Relaxed structures from a DFT study of ZrCl4 adsorbed on chlorinated monoclinic HfO2(-111), with 2.3 terminal Cl and 6.9 bridging Cl per nm²

They can include metastable forms and reference structures, such as a clean host or a free molecule. Learned potentials proposed many of the starting structures, and made any amorphous part.

A slab (Cl28Hf36O60Zr), relaxed in r2SCAN+rVV10 with the first 42 atoms held:
125
Lattice="11.8704 0 0 -4.9449 11.0328 0 0 0 32" pbc="T T F"
Cl 4.511 2.11 5
Cl -1.092 5.788 5.001
Cl 5.171 9.465 5
Cl -0.351 2.509 5.469
Cl 5.913 6.187 5.468
Cl 0.31 9.863 5.469
Cl 7.944 3.608 5.684
Cl 2.34 7.286 5.684
Cl -3.265 10.963 5.684
Cl 7.888 0.628 5.99
Cl 2.283 4.305 5.99
Cl -3.322 7.982 5.99
O 10.39 0.469 7.192
Hf 9.594 2.335 7.177
O 4.785 4.146 7.191
Hf 3.989 6.012 7.177
O -0.821 7.824 7.192
Hf -1.616 9.69 7.177
Hf 3.752 2.41 7.281
Hf -1.853 6.087 7.281
Hf 4.412 9.765 7.281
O 4.139 0.48 7.472
O -1.466 4.158 7.473
O 4.799 7.835 7.473
Hf 6.124 0.074 7.667
Hf 0.519 3.752 7.667
Hf 6.784 7.429 7.666
O 1.78 2.051 7.759
O 8.045 5.729 7.76
O 2.44 9.406 7.759
Hf 0.452 0.42 7.875
Hf 6.717 4.098 7.874
Hf 1.112 7.775 7.874
O 5.896 2.092 8.122
O 0.29 5.77 8.122
O 6.556 9.447 8.122
O -0.585 2.196 8.509
O 5.681 5.873 8.509
O 0.076 9.551 8.509
O 8.383 2.891 8.671
O 2.777 6.569 8.671
O -2.828 10.246 8.671
O 3.762 2.92 9.388
O -1.847 6.601 9.388
O 4.419 10.275 9.388
O 6.625 0.19 9.746
O 1.02 3.868 9.745
O 7.282 7.545 9.748
O 0.229 0.289 9.985
O 6.494 3.966 9.986
O 0.89 7.646 9.986
Hf 5.447 2.027 10.274
Hf -0.171 5.714 10.285
Hf 6.099 9.387 10.284
O -1.412 4.087 10.448
O 4.194 0.411 10.451
O 4.851 7.762 10.452
Hf -0.275 2.314 10.623
Hf 5.992 5.992 10.624
Hf 0.387 9.671 10.627
Hf 8.528 3.479 10.668
Hf 2.922 7.155 10.67
Hf -2.683 10.833 10.668
O 9.672 1.692 10.828
O 4.065 5.364 10.833
O -1.537 9.049 10.827
Hf 8.432 0.06 10.983
Hf 2.811 3.741 10.97
Hf -2.782 7.42 10.983
O 1.755 1.82 11.292
O 8.02 5.5 11.294
O 2.414 9.173 11.302
O 7.239 1.907 11.513
O 1.629 5.587 11.516
O -3.97 9.265 11.514
O 4.498 2.838 11.881
O -1.109 6.525 11.883
O 5.157 10.199 11.88
O -0.118 2.908 12.641
O 6.136 6.577 12.644
O 0.536 10.265 12.647
O 8.852 3.588 12.748
O 3.241 7.252 12.754
O -2.363 10.947 12.751
O 7.977 0.003 13.147
O 2.378 3.678 13.131
O -3.237 7.357 13.146
Hf 1.544 1.674 13.414
Hf 7.818 5.359 13.413
Hf 2.207 9.033 13.419
O 0.206 0.057 13.5
O 6.477 3.741 13.476
O 0.87 7.415 13.511
Hf 7.742 2.023 13.57
Hf 2.125 5.699 13.572
Hf -3.478 9.379 13.576
O 9.725 1.624 13.8
O 4.109 5.288 13.842
O -1.49 8.98 13.8
Hf 4.512 3.356 13.923
Hf -1.103 7.05 13.999
Hf 5.161 10.724 13.994
O 3.458 1.634 14.132
Hf -1.348 3.445 14.139
O -2.135 5.308 14.112
Hf 4.913 7.118 14.145
O 4.128 8.981 14.102
Hf -0.695 10.799 14.148
Cl 5.975 1.508 15.25
Cl 0.386 5.144 15.271
Cl 6.639 8.816 15.267
Cl 0.314 2.165 15.605
Cl 6.577 5.833 15.604
Cl 0.982 9.552 15.609
Cl 8.587 3.262 15.8
Cl 2.978 6.955 15.811
Cl -2.649 10.601 15.788
Cl 3.697 3.693 16.27
Cl -1.817 7.352 16.283
Cl 4.428 11.024 16.276
Cl 4.415 0.932 18.254
Cl 1.607 3.796 18.855
Cl 5.542 4.705 18.935
Zr 3.844 3.087 19.042
Cl 3.891 2.639 21.321

A slab (Cl28Hf36O60Zr), relaxed in r2SCAN+rVV10 with the first 42 atoms held:
125
Lattice="11.8704 0 0 -4.9449 11.0328 0 0 0 32" pbc="T T F"
Cl 4.511 2.11 5
Cl -1.092 5.788 5.001
Cl 5.171 9.465 5
Cl -0.351 2.509 5.469
Cl 5.913 6.187 5.468
Cl 0.31 9.863 5.469
Cl 7.944 3.608 5.684
Cl 2.34 7.286 5.684
Cl -3.265 10.963 5.684
Cl 7.888 0.628 5.99
Cl 2.283 4.305 5.99
Cl -3.322 7.982 5.99
O 10.39 0.469 7.192
Hf 9.594 2.335 7.177
O 4.785 4.146 7.191
Hf 3.989 6.012 7.177
O -0.821 7.824 7.192
Hf -1.616 9.69 7.177
Hf 3.752 2.41 7.281
Hf -1.853 6.087 7.281
Hf 4.412 9.765 7.281
O 4.139 0.48 7.472
O -1.466 4.158 7.473
O 4.799 7.835 7.473
Hf 6.124 0.074 7.667
Hf 0.519 3.752 7.667
Hf 6.784 7.429 7.666
O 1.78 2.051 7.759
O 8.045 5.729 7.76
O 2.44 9.406 7.759
Hf 0.452 0.42 7.875
Hf 6.717 4.098 7.874
Hf 1.112 7.775 7.874
O 5.896 2.092 8.122
O 0.29 5.77 8.122
O 6.556 9.447 8.122
O -0.585 2.196 8.509
O 5.681 5.873 8.509
O 0.076 9.551 8.509
O 8.383 2.891 8.671
O 2.777 6.569 8.671
O -2.828 10.246 8.671
O 3.761 2.92 9.389
O -1.847 6.601 9.388
O 4.418 10.275 9.388
O 6.624 0.189 9.746
O 1.019 3.868 9.746
O 7.282 7.545 9.748
O 0.228 0.289 9.986
O 6.493 3.965 9.986
O 0.889 7.645 9.986
Hf 5.446 2.027 10.275
Hf -0.171 5.713 10.285
Hf 6.098 9.386 10.283
O -1.413 4.086 10.449
O 4.193 0.411 10.451
O 4.849 7.762 10.451
Hf -0.275 2.314 10.624
Hf 5.991 5.992 10.624
Hf 0.386 9.671 10.627
Hf 8.527 3.479 10.668
Hf 2.921 7.154 10.67
Hf -2.683 10.833 10.668
O 9.671 1.691 10.829
O 4.064 5.364 10.835
O -1.538 9.048 10.828
Hf 8.431 0.059 10.984
Hf 2.812 3.739 10.972
Hf -2.782 7.419 10.983
O 1.754 1.82 11.294
O 8.018 5.5 11.293
O 2.413 9.172 11.302
O 7.239 1.907 11.514
O 1.628 5.585 11.517
O -3.971 9.264 11.513
O 4.497 2.837 11.882
O -1.111 6.522 11.884
O 5.156 10.197 11.882
O -0.119 2.907 12.643
O 6.133 6.575 12.644
O 0.534 10.264 12.647
O 8.85 3.589 12.748
O 3.24 7.252 12.754
O -2.365 10.946 12.751
O 7.976 0.002 13.147
O 2.377 3.677 13.135
O -3.239 7.356 13.146
Hf 1.542 1.674 13.415
Hf 7.816 5.359 13.413
Hf 2.204 9.032 13.419
O 0.203 0.058 13.5
O 6.475 3.739 13.48
O 0.867 7.414 13.511
Hf 7.741 2.022 13.57
Hf 2.123 5.699 13.572
Hf -3.48 9.378 13.574
O 9.723 1.624 13.8
O 4.105 5.287 13.847
O -1.493 8.979 13.798
Hf 4.511 3.356 13.93
Hf -1.105 7.049 13.999
Hf 5.158 10.723 13.994
O 3.456 1.633 14.135
Hf -1.351 3.445 14.141
O -2.139 5.308 14.117
Hf 4.911 7.117 14.145
O 4.123 8.981 14.107
Hf -0.697 10.798 14.149
Cl 5.977 1.5 15.248
Cl 0.384 5.143 15.272
Cl 6.635 8.816 15.265
Cl 0.312 2.166 15.608
Cl 6.579 5.837 15.601
Cl 0.977 9.545 15.609
Cl 8.582 3.26 15.8
Cl 2.976 6.952 15.812
Cl -2.658 10.597 15.783
Cl 3.732 3.683 16.287
Cl -1.82 7.354 16.284
Cl 4.429 11.027 16.277
Cl 4.374 0.847 18.236
Cl 5.872 4.468 18.837
Cl 1.854 3.936 19.001
Zr 4.027 3.035 19.055
Cl 4.168 2.578 21.328

A slab (Cl28Hf36O60Zr), relaxed in r2SCAN+rVV10 with the first 42 atoms held:
125
Lattice="11.8704 0 0 -4.9449 11.0328 0 0 0 32" pbc="T T F"
Cl 4.511 2.11 5
Cl -1.092 5.788 5.001
Cl 5.171 9.465 5
Cl -0.351 2.509 5.469
Cl 5.913 6.187 5.468
Cl 0.31 9.863 5.469
Cl 7.944 3.608 5.684
Cl 2.34 7.286 5.684
Cl -3.265 10.963 5.684
Cl 7.888 0.628 5.99
Cl 2.283 4.305 5.99
Cl -3.322 7.982 5.99
O 10.39 0.469 7.192
Hf 9.594 2.335 7.177
O 4.785 4.146 7.191
Hf 3.989 6.012 7.177
O -0.821 7.824 7.192
Hf -1.616 9.69 7.177
Hf 3.752 2.41 7.281
Hf -1.853 6.087 7.281
Hf 4.412 9.765 7.281
O 4.139 0.48 7.472
O -1.466 4.158 7.473
O 4.799 7.835 7.473
Hf 6.124 0.074 7.667
Hf 0.519 3.752 7.667
Hf 6.784 7.429 7.666
O 1.78 2.051 7.759
O 8.045 5.729 7.76
O 2.44 9.406 7.759
Hf 0.452 0.42 7.875
Hf 6.717 4.098 7.874
Hf 1.112 7.775 7.874
O 5.896 2.092 8.122
O 0.29 5.77 8.122
O 6.556 9.447 8.122
O -0.585 2.196 8.509
O 5.681 5.873 8.509
O 0.076 9.551 8.509
O 8.383 2.891 8.671
O 2.777 6.569 8.671
O -2.828 10.246 8.671
O 3.758 2.924 9.387
O -1.846 6.597 9.388
O 4.422 10.275 9.388
O 6.625 0.19 9.746
O 1.017 3.868 9.748
O 7.285 7.545 9.746
O 0.228 0.288 9.986
O 6.496 3.968 9.986
O 0.889 7.644 9.985
Hf 5.434 2.036 10.284
Hf -0.166 5.71 10.284
Hf 6.107 9.382 10.273
O 4.193 0.409 10.448
O -1.415 4.085 10.452
O 4.854 7.766 10.451
Hf -0.274 2.315 10.624
Hf 5.992 5.993 10.627
Hf 0.385 9.669 10.623
Hf 8.527 3.477 10.67
Hf 2.922 7.155 10.668
Hf -2.682 10.834 10.668
O 9.67 1.686 10.834
O 4.068 5.371 10.827
O -1.538 9.047 10.828
Hf 8.416 0.063 10.97
Hf 2.824 3.742 10.983
Hf -2.779 7.415 10.983
O 1.755 1.822 11.294
O 8.02 5.496 11.302
O 2.415 9.175 11.293
O 7.234 1.909 11.516
O 1.635 5.587 11.514
O -3.971 9.262 11.513
O 4.496 2.847 11.883
O -1.108 6.522 11.881
O 5.158 10.193 11.881
O -0.129 2.899 12.644
O 6.141 6.587 12.647
O 0.542 10.263 12.641
O -2.358 10.944 12.748
O 8.847 3.575 12.754
O 3.242 7.269 12.751
O 7.983 0 13.131
O 2.368 3.679 13.146
O -3.233 7.358 13.147
Hf 1.553 1.681 13.413
Hf 7.812 5.355 13.419
Hf 2.204 9.029 13.414
O 0.212 0.063 13.476
O 6.475 3.737 13.512
O 0.866 7.412 13.5
Hf 7.73 2.022 13.572
Hf 2.127 5.701 13.576
Hf -3.468 9.378 13.569
O 9.714 1.61 13.842
O 4.115 5.302 13.8
O -1.485 8.979 13.8
Hf 5.172 10.71 13.923
Hf 4.502 3.372 13.999
Hf -1.105 7.046 13.995
O 3.47 1.63 14.112
Hf -1.352 3.44 14.145
O -2.137 5.304 14.102
Hf 4.91 7.121 14.148
O 4.118 8.989 14.132
Hf -0.688 10.8 14.139
Cl 6.635 8.863 15.249
Cl 5.992 1.465 15.271
Cl 0.374 5.138 15.267
Cl 0.312 2.155 15.604
Cl 6.587 5.873 15.609
Cl 0.975 9.521 15.605
Cl 8.583 3.277 15.811
Cl 2.956 6.923 15.789
Cl -2.623 10.617 15.8
Cl 9.305 0.015 16.27
Cl 3.789 3.674 16.284
Cl -1.838 7.347 16.276
Cl 5.08 8.286 18.256
Cl 7.206 0.107 18.846
Cl 11.139 1.027 18.941
Zr 4.499 10.438 19.041
Cl 4.539 9.989 21.32

A slab (Cl28Hf36O60Zr), relaxed in r2SCAN+rVV10 with the first 42 atoms held:
125
Lattice="11.8704 0 0 -4.9449 11.0328 0 0 0 32" pbc="T T F"
Cl 4.511 2.11 5
Cl -1.092 5.788 5.001
Cl 5.171 9.465 5
Cl -0.351 2.509 5.469
Cl 5.913 6.187 5.468
Cl 0.31 9.863 5.469
Cl 7.944 3.608 5.684
Cl 2.34 7.286 5.684
Cl -3.265 10.963 5.684
Cl 7.888 0.628 5.99
Cl 2.283 4.305 5.99
Cl -3.322 7.982 5.99
O 10.39 0.469 7.192
Hf 9.594 2.335 7.177
O 4.785 4.146 7.191
Hf 3.989 6.012 7.177
O -0.821 7.824 7.192
Hf -1.616 9.69 7.177
Hf 3.752 2.41 7.281
Hf -1.853 6.087 7.281
Hf 4.412 9.765 7.281
O 4.139 0.48 7.472
O -1.466 4.158 7.473
O 4.799 7.835 7.473
Hf 6.124 0.074 7.667
Hf 0.519 3.752 7.667
Hf 6.784 7.429 7.666
O 1.78 2.051 7.759
O 8.045 5.729 7.76
O 2.44 9.406 7.759
Hf 0.452 0.42 7.875
Hf 6.717 4.098 7.874
Hf 1.112 7.775 7.874
O 5.896 2.092 8.122
O 0.29 5.77 8.122
O 6.556 9.447 8.122
O -0.585 2.196 8.509
O 5.681 5.873 8.509
O 0.076 9.551 8.509
O 8.383 2.891 8.671
O 2.777 6.569 8.671
O -2.828 10.246 8.671
O 3.76 2.922 9.388
O -1.845 6.599 9.388
O 4.419 10.277 9.388
O 6.624 0.19 9.748
O 1.019 3.868 9.747
O 7.284 7.545 9.747
O 0.23 0.289 9.985
O 6.495 3.967 9.986
O 0.89 7.644 9.985
Hf 5.439 2.033 10.284
Hf -0.166 5.71 10.284
Hf 6.097 9.388 10.283
O 4.192 0.409 10.45
O -1.414 4.087 10.45
O 4.852 7.764 10.451
Hf -0.273 2.316 10.622
Hf 5.993 5.993 10.623
Hf 0.388 9.67 10.621
Hf 8.528 3.477 10.667
Hf 2.922 7.154 10.667
Hf -2.682 10.833 10.666
O 9.672 1.692 10.828
O 4.068 5.369 10.828
O -1.538 9.047 10.83
Hf 8.43 0.062 10.983
Hf 2.825 3.74 10.982
Hf -2.78 7.415 10.98
O 1.756 1.82 11.294
O 8.021 5.497 11.296
O 2.415 9.175 11.295
O 7.238 1.908 11.518
O 1.634 5.586 11.517
O -3.972 9.264 11.515
O 4.498 2.844 11.884
O -1.107 6.521 11.883
O 5.157 10.198 11.884
O -0.123 2.907 12.639
O 6.143 6.581 12.643
O 0.537 10.263 12.64
O 8.843 3.586 12.751
O 3.241 7.263 12.751
O -2.365 10.94 12.751
O 7.975 0.001 13.148
O 2.37 3.679 13.146
O -3.233 7.357 13.143
Hf 1.548 1.68 13.41
Hf 7.812 5.355 13.413
Hf 2.21 9.033 13.412
O 0.209 0.06 13.505
O 6.473 3.735 13.511
O 0.868 7.414 13.506
Hf 7.731 2.022 13.574
Hf 2.127 5.7 13.573
Hf -3.481 9.377 13.564
O 9.716 1.623 13.807
O 4.112 5.3 13.809
O -1.497 8.981 13.819
Hf 4.5 3.369 13.995
Hf -1.105 7.048 13.993
Hf 5.162 10.725 13.994
O 3.466 1.627 14.112
Hf -1.353 3.444 14.134
O -2.141 5.308 14.114
Hf 4.912 7.121 14.138
O 4.124 8.985 14.117
Hf -0.688 10.798 14.134
Cl 5.986 1.468 15.273
Cl 0.38 5.148 15.268
Cl 6.649 8.82 15.255
Cl 0.313 2.172 15.598
Cl 6.58 5.846 15.609
Cl 0.98 9.523 15.6
Cl 8.594 3.259 15.812
Cl 2.987 6.936 15.812
Cl -2.626 10.627 15.814
Cl 3.774 3.66 16.287
Cl -1.821 7.344 16.289
Cl 4.465 11.02 16.294
Cl 7.592 8.956 18.673
Cl -0.569 10.111 18.782
Cl 1.553 1.645 18.895
Zr -2.754 10.522 19.48
Cl -2.78 10.385 21.794
